Relaxed structures: Fr2PdAs

In Fr2PdAs, a fraction x of the As atoms was replaced by Sb. Every composition used one cell of 16 atoms with 4 of these sites, and the atoms and the lattice relaxed.

Fr2PdAs (Amm2), relaxed in r2SCAN (VASP):
{"group": "Amm2", "cell": {"a": 7.107, "b": 11.472, "c": 7.619}, "sites": [["As", "2a", 0, 0, 0.4809], ["As", "2b", 0.5, 0, 0.0786], ["Fr", "4d", 0, 0.1675, 0.9972], ["Fr", "4e", 0.5, 0.1728, 0.6613], ["Pd", "4c", 0.2924, 0, 0.3264]]}

Fr2PdAs (Amm2), relaxed in PBEsol (VASP):
{"group": "Amm2", "cell": {"a": 6.988, "b": 11.254, "c": 7.474}, "sites": [["As", "2a", 0, 0, 0.4867], ["As", "2b", 0.5, 0, 0.0723], ["Fr", "4d", 0, 0.1679, 0.9994], ["Fr", "4e", 0.5, 0.1732, 0.6588], ["Pd", "4c", 0.2938, 0, 0.3269]]}

Fr8Pd4SbAs3 (Imm2), relaxed in PBEsol (VASP):
{"group": "Imm2", "cell": {"a": 11.396, "b": 14.094, "c": 7.506}, "sites": [["As", "2b", 0, 0.5, 0.5227], ["As", "4d", 0, 0.2576, 0.9319], ["Fr", "4c", 0.1644, 0.5, 0.0012], ["Fr", "4c", 0.1669, 0, 0.9909], ["Fr", "8e", 0.1728, 0.2472, 0.3433], ["Pd", "4d", 0, 0.1507, 0.6846], ["Pd", "4d", 0, 0.3532, 0.6709], ["Sb", "2a", 0, 0, 0.4865]]}

Fr4Pd2SbAs (Amm2), relaxed in r2SCAN (VASP):
{"group": "Amm2", "cell": {"a": 7.215, "b": 11.789, "c": 7.841}, "sites": [["As", "2a", 0, 0, 0.4841], ["Fr", "4d", 0, 0.1681, 0.008], ["Fr", "4e", 0.5, 0.1695, 0.6433], ["Pd", "4c", 0.2869, 0, 0.3351], ["Sb", "2b", 0.5, 0, 0.0722]]}

Fr4Pd2SbAs (Amm2), relaxed in PBEsol (VASP):
{"group": "Amm2", "cell": {"a": 7.023, "b": 11.522, "c": 7.734}, "sites": [["As", "2a", 0, 0, 0.5075], ["Fr", "4d", 0, 0.1692, 0.9961], ["Fr", "4e", 0.5, 0.1701, 0.3557], ["Pd", "4c", 0.2907, 0, 0.6629], ["Sb", "2b", 0.5, 0, 0.9338]]}

Fr8Pd4Sb3As (Imm2), relaxed in PBEsol (VASP):
{"group": "Imm2", "cell": {"a": 11.678, "b": 14.138, "c": 7.76}, "sites": [["As", "2a", 0, 0, 0.5278], ["Fr", "4c", 0.166, 0, 0.9885], ["Fr", "4c", 0.1666, 0.5, 0.9825], ["Fr", "8e", 0.17, 0.2517, 0.3602], ["Pd", "4d", 0, 0.1474, 0.6665], ["Pd", "4d", 0, 0.3529, 0.6715], ["Sb", "2b", 0, 0.5, 0.4741], ["Sb", "4d", 0, 0.2475, 0.9403]]}

Fr2PdSb (Amm2), relaxed in r2SCAN (VASP):
{"group": "Amm2", "cell": {"a": 7.324, "b": 12.086, "c": 7.893}, "sites": [["Fr", "4d", 0, 0.1629, 0.9825], ["Fr", "4e", 0.5, 0.1708, 0.3615], ["Pd", "4c", 0.3004, 0, 0.6713], ["Sb", "2a", 0, 0, 0.5021], ["Sb", "2b", 0.5, 0, 0.9383]]}

Fr2PdSb (Amm2), relaxed in PBEsol (VASP):
{"group": "Amm2", "cell": {"a": 7.187, "b": 11.822, "c": 7.723}, "sites": [["Fr", "4d", 0, 0.1636, 0.0193], ["Fr", "4e", 0.5, 0.1711, 0.6359], ["Pd", "4c", 0.301, 0, 0.3292], ["Sb", "2a", 0, 0, 0.5053], ["Sb", "2b", 0.5, 0, 0.055]]}
